Relaxed structures from a DFT study of MoHCp2 adsorbed on Si-terminated tetragonal MoSi2(112)

They can include metastable forms and reference structures, such as a clean host or a free molecule. Learned potentials proposed many of the starting structures, and made any amorphous part.

A slab (C10H11Mo33Si80), relaxed in rev-vdW-DF2 with the first 64 atoms held:
134
Lattice="12.8556 0 0 -0.0108 12.8556 0 0 0 27.5" pbc="T T F"
Si 0.033 0.033 6
Si 6.461 0.033 6
Si 3.244 3.247 6
Si 9.672 3.247 6
Si 0.028 6.461 6
Si 6.456 6.461 6
Si 3.239 9.675 6
Si 9.667 9.675 6
Si 4.03 0.817 6.673
Si 10.458 0.817 6.673
Si 0.814 4.031 6.673
Si 7.242 4.031 6.673
Si 4.025 7.245 6.673
Si 10.453 7.245 6.673
Si 0.808 10.459 6.673
Si 7.236 10.459 6.673
Mo 1.63 1.631 7.321
Mo 8.058 1.631 7.321
Mo 4.841 4.845 7.321
Mo 11.269 4.845 7.321
Mo 1.624 8.059 7.321
Mo 8.052 8.059 7.321
Mo 4.836 11.273 7.321
Mo 11.263 11.273 7.321
Si 5.657 2.445 7.968
Si 12.085 2.445 7.968
Si 2.44 5.659 7.968
Si 8.868 5.659 7.968
Si 5.652 8.873 7.968
Si 12.079 8.873 7.968
Si 2.435 12.087 7.968
Si 8.863 12.087 7.968
Si 0.015 0.015 8.641
Si 6.443 0.015 8.641
Si 3.226 3.229 8.641
Si 9.654 3.229 8.641
Si 0.01 6.443 8.641
Si 6.438 6.443 8.641
Si 3.221 9.657 8.641
Si 9.649 9.657 8.641
Mo 4.042 0.829 9.289
Mo 10.47 0.829 9.289
Mo 0.826 4.043 9.289
Mo 7.253 4.043 9.289
Mo 4.037 7.257 9.289
Mo 10.465 7.257 9.289
Mo 0.82 10.471 9.289
Mo 7.248 10.471 9.289
Si 1.642 1.643 9.937
Si 8.069 1.643 9.937
Si 4.853 4.857 9.937
Si 11.281 4.857 9.937
Si 1.636 8.071 9.937
Si 8.064 8.071 9.937
Si 4.847 11.285 9.937
Si 11.275 11.285 9.937
Si 5.639 2.427 10.609
Si 12.066 2.427 10.609
Si 2.422 5.641 10.609
Si 8.85 5.641 10.609
Si 5.633 8.855 10.609
Si 12.061 8.855 10.609
Si 2.417 12.069 10.609
Si 8.845 12.069 10.609
Mo 6.45 0.019 11.243
Mo 3.232 3.233 11.25
Mo 9.665 3.228 11.249
Mo 0.015 6.45 11.239
Mo 0.023 0.023 11.256
Mo 6.451 6.456 11.272
Mo 3.222 9.668 11.257
Mo 9.656 9.662 11.272
Si 4.016 0.818 11.837
Si 10.454 0.81 11.848
Si 0.787 4.036 11.833
Si 7.251 4.032 11.842
Si 4.023 7.254 11.842
Si 10.463 7.231 11.878
Si 0.795 10.463 11.851
Si 7.236 10.458 11.876
Si 8.055 8.05 12.612
Si 1.639 1.623 12.735
Si 8.076 1.645 12.727
Si 4.845 4.841 12.707
Si 1.639 8.057 12.731
Si 11.266 11.26 12.747
Si 11.269 4.867 12.815
Si 4.863 11.254 12.758
Mo 5.614 2.415 13.16
Mo 12.037 2.4 13.174
Mo 2.409 5.613 13.154
Mo 8.823 5.623 13.171
Mo 5.619 8.825 13.18
Mo 12.058 8.825 13.176
Mo 2.392 12.044 13.178
Mo 8.811 12.059 13.177
Si 6.504 0.041 13.81
Si 3.273 3.212 13.846
Si 9.659 3.234 13.843
Si 0.042 6.452 13.815
Si 3.266 9.636 13.858
Si 9.659 9.658 13.904
Si 0.025 12.852 13.851
Si 6.477 6.452 14.016
Si 4.134 0.599 14.298
Si 10.473 0.668 14.327
Si 0.897 3.84 14.286
Si 7.2 3.969 14.294
Si 4.053 7.083 14.287
Si 0.843 10.29 14.33
Si 10.38 7.24 14.525
Si 7.24 10.362 14.527
Mo 8.023 7.999 15.162
H 6.798 6.779 15.675
H 11.653 4.723 16.236
C 6.804 10.923 16.4
H 4.552 11.081 16.444
C 10.866 6.823 16.475
C 10.84 5.377 16.551
H 7.121 11.957 16.563
H 11.779 7.393 16.672
C 5.438 10.489 16.675
C 7.67 9.804 16.86
H 9.243 3.935 17.023
C 9.585 4.967 16.951
C 9.555 7.277 17.004
C 5.453 9.194 17.121
C 8.793 6.116 17.243
C 6.82 8.739 17.245
H 8.7 9.975 17.164
H 4.578 8.578 17.325
H 9.45 8.222 17.53
H 7.796 6.073 17.674
H 7.114 7.902 17.871

A slab (C10H11Mo33Si80), relaxed in rev-vdW-DF2 with the first 64 atoms held:
134
Lattice="12.8556 0 0 -0.0108 12.8556 0 0 0 27.5" pbc="T T F"
Si 0.033 0.033 6
Si 6.461 0.033 6
Si 3.244 3.247 6
Si 9.672 3.247 6
Si 0.028 6.461 6
Si 6.456 6.461 6
Si 3.239 9.675 6
Si 9.667 9.675 6
Si 4.03 0.817 6.673
Si 10.458 0.817 6.673
Si 0.814 4.031 6.673
Si 7.242 4.031 6.673
Si 4.025 7.245 6.673
Si 10.453 7.245 6.673
Si 0.808 10.459 6.673
Si 7.236 10.459 6.673
Mo 1.63 1.631 7.321
Mo 8.058 1.631 7.321
Mo 4.841 4.845 7.321
Mo 11.269 4.845 7.321
Mo 1.624 8.059 7.321
Mo 8.052 8.059 7.321
Mo 4.836 11.273 7.321
Mo 11.263 11.273 7.321
Si 5.657 2.445 7.968
Si 12.085 2.445 7.968
Si 2.44 5.659 7.968
Si 8.868 5.659 7.968
Si 5.652 8.873 7.968
Si 12.079 8.873 7.968
Si 2.435 12.087 7.968
Si 8.863 12.087 7.968
Si 0.015 0.015 8.641
Si 6.443 0.015 8.641
Si 3.226 3.229 8.641
Si 9.654 3.229 8.641
Si 0.01 6.443 8.641
Si 6.438 6.443 8.641
Si 3.221 9.657 8.641
Si 9.649 9.657 8.641
Mo 4.042 0.829 9.289
Mo 10.47 0.829 9.289
Mo 0.826 4.043 9.289
Mo 7.253 4.043 9.289
Mo 4.037 7.257 9.289
Mo 10.465 7.257 9.289
Mo 0.82 10.471 9.289
Mo 7.248 10.471 9.289
Si 1.642 1.643 9.937
Si 8.069 1.643 9.937
Si 4.853 4.857 9.937
Si 11.281 4.857 9.937
Si 1.636 8.071 9.937
Si 8.064 8.071 9.937
Si 4.847 11.285 9.937
Si 11.275 11.285 9.937
Si 5.639 2.427 10.609
Si 12.066 2.427 10.609
Si 2.422 5.641 10.609
Si 8.85 5.641 10.609
Si 5.633 8.855 10.609
Si 12.061 8.855 10.609
Si 2.417 12.069 10.609
Si 8.845 12.069 10.609
Mo 0.023 0.023 11.259
Mo 6.448 0.031 11.26
Mo 3.238 3.244 11.26
Mo 9.67 3.227 11.256
Mo 0.023 6.434 11.268
Mo 6.438 6.452 11.252
Mo 3.225 9.667 11.279
Mo 9.638 9.653 11.327
Si 0.817 4.029 11.836
Si 7.235 4.027 11.842
Si 4.02 7.253 11.846
Si 4.036 0.826 11.858
Si 10.465 0.811 11.895
Si 10.445 7.257 11.873
Si 0.814 10.474 11.888
Si 7.245 10.459 11.855
Si 8.002 8.003 12.618
Si 11.295 11.268 12.627
Si 1.634 1.64 12.696
Si 8.084 1.626 12.739
Si 11.28 4.834 12.691
Si 4.861 4.853 12.719
Si 1.619 8.064 12.714
Si 4.824 11.304 12.717
Mo 8.842 5.613 13.136
Mo 12.053 8.819 13.139
Mo 5.621 2.418 13.179
Mo 12.056 2.416 13.16
Mo 2.408 5.622 13.173
Mo 5.61 8.847 13.171
Mo 2.407 12.081 13.157
Mo 8.848 12.05 13.222
Si 9.701 3.226 13.838
Si 0.015 0.032 13.894
Si 6.435 0.112 13.864
Si 3.248 3.255 13.857
Si 6.502 6.447 13.86
Si 0.086 6.461 13.873
Si 3.217 9.662 13.872
Si 9.636 9.715 13.968
Si 0.824 3.915 14.297
Si 7.3 3.913 14.313
Si 4.099 7.079 14.317
Si 6.929 10.654 14.287
Si 3.852 0.86 14.363
Si 10.638 6.928 14.374
Si 0.837 10.412 14.422
Si 10.464 0.739 14.582
H 11.382 9.344 14.76
Mo 11.395 11.127 15.225
C 9.169 8.814 15.676
H 8.107 8.56 15.776
C 10.133 7.686 16.104
C 9.66 10.061 16.397
C 10.599 1.166 16.53
H 12.009 2.933 16.465
H 9.635 6.85 16.626
C 11.877 1.875 16.679
H 8.929 10.796 16.734
C 0.019 0.977 16.947
H 9.671 1.644 16.872
H 1.086 1.199 16.995
C 11.125 8.344 16.965
C 10.876 12.615 16.968
C 12.286 12.517 17.124
C 10.812 9.671 17.187
H 11.966 7.82 17.424
H 12.822 11.702 17.611
H 10.148 12.083 17.581
H 11.292 10.269 17.961

A slab (C10H11Mo33Si80), relaxed in rev-vdW-DF2 with the first 64 atoms held:
134
Lattice="12.8556 0 0 -0.0108 12.8556 0 0 0 27.5" pbc="T T F"
Si 0.033 0.033 6
Si 6.461 0.033 6
Si 3.244 3.247 6
Si 9.672 3.247 6
Si 0.028 6.461 6
Si 6.456 6.461 6
Si 3.239 9.675 6
Si 9.667 9.675 6
Si 4.03 0.817 6.673
Si 10.458 0.817 6.673
Si 0.814 4.031 6.673
Si 7.242 4.031 6.673
Si 4.025 7.245 6.673
Si 10.453 7.245 6.673
Si 0.808 10.459 6.673
Si 7.236 10.459 6.673
Mo 1.63 1.631 7.321
Mo 8.058 1.631 7.321
Mo 4.841 4.845 7.321
Mo 11.269 4.845 7.321
Mo 1.624 8.059 7.321
Mo 8.052 8.059 7.321
Mo 4.836 11.273 7.321
Mo 11.263 11.273 7.321
Si 5.657 2.445 7.968
Si 12.085 2.445 7.968
Si 2.44 5.659 7.968
Si 8.868 5.659 7.968
Si 5.652 8.873 7.968
Si 12.079 8.873 7.968
Si 2.435 12.087 7.968
Si 8.863 12.087 7.968
Si 0.015 0.015 8.641
Si 6.443 0.015 8.641
Si 3.226 3.229 8.641
Si 9.654 3.229 8.641
Si 0.01 6.443 8.641
Si 6.438 6.443 8.641
Si 3.221 9.657 8.641
Si 9.649 9.657 8.641
Mo 4.042 0.829 9.289
Mo 10.47 0.829 9.289
Mo 0.826 4.043 9.289
Mo 7.253 4.043 9.289
Mo 4.037 7.257 9.289
Mo 10.465 7.257 9.289
Mo 0.82 10.471 9.289
Mo 7.248 10.471 9.289
Si 1.642 1.643 9.937
Si 8.069 1.643 9.937
Si 4.853 4.857 9.937
Si 11.281 4.857 9.937
Si 1.636 8.071 9.937
Si 8.064 8.071 9.937
Si 4.847 11.285 9.937
Si 11.275 11.285 9.937
Si 5.639 2.427 10.609
Si 12.066 2.427 10.609
Si 2.422 5.641 10.609
Si 8.85 5.641 10.609
Si 5.633 8.855 10.609
Si 12.061 8.855 10.609
Si 2.417 12.069 10.609
Si 8.845 12.069 10.609
Mo 3.222 9.669 11.247
Mo 9.659 9.662 11.242
Mo 0.021 0.024 11.258
Mo 6.453 0.022 11.257
Mo 3.236 3.233 11.257
Mo 9.66 3.24 11.258
Mo 0.018 6.449 11.253
Mo 6.446 6.444 11.255
Si 4.023 0.815 11.849
Si 10.459 0.806 11.849
Si 0.804 4.032 11.847
Si 4.029 7.239 11.849
Si 10.439 7.247 11.85
Si 7.243 4.023 11.851
Si 0.806 10.451 11.851
Si 7.233 10.455 11.909
Si 1.643 1.621 12.735
Si 8.052 1.64 12.727
Si 11.28 4.843 12.736
Si 4.838 4.852 12.728
Si 1.616 8.063 12.726
Si 8.038 8.056 12.747
Si 4.859 11.251 12.744
Si 11.26 11.281 12.741
Mo 5.62 2.401 13.173
Mo 12.041 2.405 13.172
Mo 2.402 5.617 13.171
Mo 8.825 5.622 13.174
Mo 5.62 8.835 13.165
Mo 12.034 8.83 13.172
Mo 2.393 12.043 13.171
Mo 8.832 12.051 13.157
Si 0.047 6.415 13.849
Si 9.646 9.623 13.786
Si 3.201 9.677 13.828
Si 12.851 0.049 13.857
Si 3.27 3.203 13.853
Si 9.635 3.27 13.853
Si 6.423 6.478 13.857
Si 6.496 12.814 13.857
Si 4.138 0.597 14.317
Si 10.253 0.892 14.319
Si 0.901 3.824 14.321
Si 7.068 4.087 14.331
Si 10.53 7.059 14.333
Si 3.887 7.291 14.312
Si 0.644 10.51 14.333
Si 7.396 10.214 14.661
H 4.806 10.716 15.703
H 10.031 11.11 15.81
H 5.323 8.221 16.598
C 5.161 10.453 16.697
H 7.763 8.664 16.793
C 9.62 10.965 16.805
H 8.78 0.138 17.224
C 5.424 9.135 17.177
H 10.174 8.851 17.271
Mo 7.433 10.252 17.302
C 9.715 9.783 17.589
C 8.947 11.972 17.552
C 5.432 11.372 17.737
H 5.334 12.453 17.669
C 5.844 9.223 18.542
C 9.103 10.035 18.848
C 8.642 11.397 18.829
C 5.839 10.615 18.884
H 6.055 8.39 19.205
H 9.034 9.338 19.678
H 8.172 11.917 19.658
H 6.078 11.025 19.861
